Relaxed structures: Fd-3m La2Zr2O7(110) on I4mm BaSrTi2O6(100) [perovskite (110)]

1 cell of La2Zr2O7(110) on 2 of BaSrTi2O6(100), with [1-10] along [001]; the film is strained by +4.0% and +3.4% in the plane and −2.2% along its normal. The learned potential PET-MAD placed the film on the substrate, for up to three pairs of terminations. DFT then relaxed up to 6 Å on each side of the interface, with the rest of the substrate held and the rest of the film rigid, and the same atoms of each slab alone.

The interface (14 Ba, 20 La, 154 O, 14 Sr, 28 Ti and 20 Zr atoms), relaxed in r2SCAN+rVV10:
250
Lattice="0 7.928 0 -11.1542 0 0 0 0 51.84" pbc="T T F"
O -9.947 2.054 6.656
O -4.37 2.054 6.656
O -6.817 5.779 6.655
O -1.24 5.779 6.655
Ba -5.58 7.88 7.578
Ba -0.003 7.88 7.578
O -8.384 7.865 7.7
O -2.807 7.865 7.7
Ti -8.642 1.963 7.816
Ti -3.065 1.963 7.816
O -8.35 3.895 7.815
Sr -5.607 3.917 7.827
O -2.773 3.895 7.815
Sr -0.029 3.917 7.827
Ti -8.114 5.895 7.824
Ti -2.537 5.895 7.824
O -6.813 1.905 9.03
O -1.236 1.905 9.03
O -9.941 5.858 9.01
O -4.364 5.858 9.01
O -9.657 1.866 9.305
O -4.08 1.866 9.305
O -7.092 5.955 9.311
O -1.515 5.955 9.311
Ti -5.639 1.982 10.54
Ti -0.062 1.982 10.54
O -5.588 3.871 10.537
O -0.011 3.871 10.537
Ti -11.102 5.98 10.537
Ti -5.525 5.98 10.537
O -11.138 7.843 10.548
O -5.561 7.843 10.548
Ba -8.38 3.931 10.581
Ba -2.803 3.931 10.581
Sr -8.358 7.917 10.572
Sr -2.781 7.917 10.572
O -9.756 1.908 11.943
O -6.975 1.908 11.943
O -4.179 1.908 11.943
O -1.398 1.908 11.943
O -9.764 5.872 11.95
O -6.968 5.872 11.95
O -4.186 5.872 11.95
O -1.391 5.872 11.95
Ti -8.366 1.984 13.341
Ti -2.788 1.984 13.341
O -8.366 3.88 13.341
O -2.788 3.88 13.341
Sr -5.577 3.954 13.341
Sr 0 3.954 13.341
Ti -8.366 5.948 13.341
Ti -2.788 5.948 13.341
O -8.366 7.844 13.341
O -2.788 7.844 13.341
Ba -5.577 7.895 13.341
Ba 0 7.895 13.341
O -9.756 1.908 14.739
O -6.975 1.908 14.739
O -4.179 1.908 14.739
O -1.398 1.908 14.739
O -9.764 5.872 14.732
O -6.968 5.872 14.732
O -4.186 5.872 14.732
O -1.391 5.872 14.732
Ti -5.577 1.984 16.129
Ti 0 1.984 16.129
Ba -8.366 3.931 16.129
O -5.577 3.88 16.129
Ba -2.788 3.931 16.129
O 0 3.88 16.129
Ti -5.577 5.948 16.129
Ti 0 5.948 16.129
O -5.577 7.844 16.129
O 0 7.844 16.129
Sr -8.366 7.918 16.129
Sr -2.788 7.918 16.129
O -9.756 1.908 17.52
O -6.975 1.908 17.52
O -4.179 1.908 17.52
O -1.398 1.908 17.52
O -9.764 5.872 17.527
O -6.968 5.872 17.527
O -4.186 5.872 17.527
O -1.391 5.872 17.527
Ti -8.366 1.984 18.918
Ti -2.788 1.984 18.918
O -8.366 3.88 18.918
O -2.788 3.88 18.918
Sr -5.577 3.954 18.918
Sr 0 3.954 18.918
Ti -8.366 5.948 18.918
Ti -2.788 5.948 18.918
O -8.366 7.844 18.918
O -2.788 7.844 18.918
Ba -5.577 7.895 18.918
Ba 0 7.895 18.918
O -1.377 1.928 20.245
O -6.952 1.928 20.288
O -4.176 1.892 20.34
O -9.752 5.848 20.301
O -4.193 5.88 20.291
O -1.377 5.881 20.293
O -9.716 1.91 20.366
O -6.994 5.871 20.365
Ti -5.548 1.975 21.657
Ba -8.366 3.943 21.704
O -5.559 3.866 21.744
O -0.012 3.875 21.74
Ba -2.779 3.955 21.656
Ti -0.067 5.969 21.691
O -11.07 7.834 21.689
O -5.654 7.843 21.725
Sr -8.371 7.894 21.693
Sr -2.804 7.868 21.664
Ti -11.121 1.985 21.753
Ti -5.581 5.974 21.784
O -1.532 1.763 22.888
O -7.037 1.912 23.011
O -1.368 5.94 23.033
O -4.133 5.984 23.011
O -4.294 1.836 23.134
O -9.741 5.875 23.146
O -9.901 1.961 23.255
O -6.856 5.831 23.334
Ti -2.735 2.002 24.336
O -2.835 3.874 24.341
Sr -5.521 3.855 24.434
Ti -8.118 1.936 24.454
O -8.397 3.896 24.522
Sr -11.041 3.998 24.533
Ti -8.54 5.87 24.512
O -8.339 7.888 24.492
Ti -2.853 5.917 24.56
Ba -11.096 7.838 24.566
Ba -5.564 7.861 24.685
O -2.777 7.857 24.673
O -1.264 2.065 25.512
O -6.861 2.012 25.718
O -1.443 5.751 25.734
O -4.249 5.631 25.779
O -3.888 1.895 26.004
O -9.621 5.87 25.98
Zr -2.415 0.443 26.818
La -2.327 3.886 26.884
O -0.501 7.904 27.172
O -11.137 3.715 27.715
La -5.66 2.041 28.003
O -2.05 1.922 28.103
Zr -10.542 6.04 28.097
O -6.972 3.901 28.206
O -3.358 7.341 28.175
O -6.421 7.79 28.233
Zr -10.932 1.677 28.388
La -5.288 5.786 28.432
O -4.024 3.819 28.466
O -9.635 7.821 28.467
O -0.931 6.12 29.466
O -9.345 5.396 29.609
O -9.389 2.226 29.653
O -0.81 1.309 30.047
Zr -7.999 3.776 29.991
La -7.91 7.799 30.023
Zr -2.377 7.532 30.115
La -2.604 3.306 30.224
O -6.586 2.147 30.393
O -3.697 1.237 30.53
O -6.591 5.353 30.47
O -3.729 6.065 30.521
La -10.754 1.69 31.97
Zr -5.177 1.69 31.969
O -8.874 3.656 31.97
O -4.294 3.673 31.969
O -0.96 3.674 31.97
La -10.756 5.653 31.969
Zr -5.177 5.653 31.971
O -9.394 7.633 31.969
O -6.06 7.631 31.974
O -1.487 7.642 31.97
O -3.774 1.325 33.514
O -6.581 2.053 33.51
O -6.573 5.285 33.515
O -3.779 6.017 33.511
Zr -7.966 3.671 33.835
La -2.39 3.672 33.832
La -7.966 7.635 33.833
Zr -2.39 7.636 33.835
O -0.995 1.321 34.156
O -9.358 2.058 34.16
O -9.35 5.292 34.156
O -1.004 6.015 34.157
Zr -10.754 1.689 35.7
La -5.179 1.689 35.697
O -7.064 3.678 35.698
O -3.817 3.669 35.698
O -0.483 3.667 35.703
Zr -10.754 5.654 35.698
La -5.177 5.654 35.698
O -9.871 7.637 35.697
O -6.537 7.638 35.698
O -3.297 7.619 35.699
O -0.996 1.321 37.244
O -9.356 2.053 37.24
O -9.351 5.289 37.242
O -1.004 6.017 37.238
Zr -7.967 3.672 37.563
La -2.389 3.671 37.562
La -7.967 7.636 37.56
Zr -2.389 7.635 37.563
O -3.772 1.328 37.884
O -6.581 2.051 37.886
O -6.572 5.285 37.885
O -3.781 6.022 37.888
La -10.754 1.69 39.427
Zr -5.177 1.69 39.426
O -8.874 3.656 39.427
O -4.294 3.673 39.426
O -0.96 3.674 39.427
La -10.756 5.653 39.426
Zr -5.177 5.653 39.428
O -9.394 7.633 39.426
O -6.06 7.631 39.432
O -1.487 7.642 39.427
O -3.757 1.345 40.947
O -6.582 2.064 40.928
O -3.756 6.001 40.939
O -6.545 5.252 40.953
La -2.504 3.644 41.197
Zr -2.502 7.633 41.18
O -1.067 1.381 41.53
Zr -7.859 3.656 41.464
O -1.049 5.986 41.528
La -8.003 7.698 41.502
O -9.325 2.092 41.838
O -9.319 5.245 41.813
Zr -10.934 5.753 43.014
O -10.122 7.647 42.996
O -6.356 7.635 43.032
Zr -10.993 1.612 43.055
La -5.194 5.625 43.143
O -3.294 7.622 43.06
La -5.129 1.682 43.239
O -6.707 3.666 43.178
O -3.589 3.703 43.185
O -0.438 3.685 43.258
O -1.021 1.153 44.619
O -0.988 6.036 44.639
La -2.207 4.01 44.948
Zr -2.58 7.672 44.867
O -3.815 1.268 45.205
O -3.614 5.843 45.168

The strained slab of Fd-3m La2Zr2O7(110) alone (20 La, 70 O and 20 Zr atoms), relaxed in r2SCAN+rVV10:
110
Lattice="0 7.928 0 -11.1542 0 0 0 0 33.6" pbc="T T F"
O -2.453 6.062 7.19
O -3.616 1.6 7.499
La -2.239 3.624 7.602
O -0.883 1.516 7.808
Zr -2.428 7.911 7.901
O -0.453 4.035 9.067
O -3.668 3.794 9.395
Zr -10.945 1.351 9.53
La -5.176 1.716 9.454
O -6.778 3.703 9.487
O -1.131 7.506 9.517
O -9.791 7.61 9.484
O -3.655 7.632 9.468
O -6.442 7.672 9.542
La -5.281 5.664 9.665
Zr -10.945 5.808 9.76
O -9.383 2.111 10.743
O -9.422 5.304 10.938
O -1.039 1.579 11.098
Zr -7.927 3.64 11.176
La -7.963 7.736 11.177
O -1.057 5.758 11.285
Zr -2.402 7.641 11.266
La -2.473 3.68 11.403
O -3.759 1.326 11.625
O -3.773 6.057 11.647
O -6.622 2.068 11.676
O -6.589 5.303 11.657
La -10.748 1.702 13.181
Zr -5.17 1.702 13.18
O -8.868 3.668 13.181
O -4.287 3.685 13.18
O -0.954 3.686 13.181
La -10.749 5.666 13.18
Zr -5.171 5.666 13.182
O -9.388 7.645 13.18
O -6.053 7.644 13.185
O -1.48 7.655 13.181
O -3.768 1.337 14.725
O -6.575 2.066 14.721
O -6.567 5.297 14.726
O -3.773 6.03 14.723
Zr -7.959 3.684 15.046
La -2.383 3.684 15.043
La -7.959 7.647 15.044
Zr -2.383 7.648 15.046
O -0.989 1.333 15.367
O -9.351 2.071 15.371
O -9.343 5.305 15.367
O -0.997 6.028 15.368
Zr -10.748 1.702 16.911
La -5.172 1.702 16.909
O -7.057 3.691 16.909
O -3.811 3.681 16.909
O -0.476 3.68 16.914
Zr -10.747 5.666 16.909
La -5.17 5.666 16.91
O -9.864 7.649 16.909
O -3.291 7.632 16.91
O -6.531 7.65 16.909
O -0.998 6.03 18.449
O -0.99 1.333 18.455
O -9.35 2.066 18.451
O -9.345 5.301 18.453
Zr -7.96 3.684 18.775
La -2.382 3.683 18.773
La -7.96 7.648 18.771
Zr -2.382 7.647 18.775
O -3.766 1.341 19.096
O -6.574 2.064 19.097
O -6.566 5.297 19.096
O -3.774 6.035 19.099
La -10.748 1.702 20.638
Zr -5.17 1.702 20.638
O -8.868 3.668 20.639
O -4.287 3.685 20.637
O -0.954 3.686 20.638
La -10.749 5.666 20.637
Zr -5.171 5.666 20.639
O -9.388 7.645 20.638
O -6.053 7.644 20.643
O -1.48 7.655 20.638
O -6.575 2.076 22.14
O -3.751 1.358 22.158
O -6.539 5.264 22.164
O -3.749 6.013 22.15
La -2.498 3.656 22.408
Zr -2.496 7.645 22.392
O -1.061 1.394 22.741
Zr -7.852 3.668 22.675
O -1.043 5.999 22.739
La -7.997 7.71 22.714
O -9.319 2.105 23.049
O -9.313 5.257 23.025
Zr -10.927 5.765 24.225
O -6.35 7.648 24.244
O -10.116 7.659 24.208
Zr -10.987 1.624 24.266
O -3.287 7.634 24.271
La -5.123 1.695 24.45
O -6.701 3.679 24.389
O -3.583 3.715 24.396
La -5.188 5.637 24.354
O -0.432 3.697 24.469
O -1.015 1.165 25.83
O -0.982 6.048 25.85
Zr -2.573 7.685 26.078
La -2.201 4.023 26.159
O -3.808 1.281 26.416
O -3.608 5.856 26.379
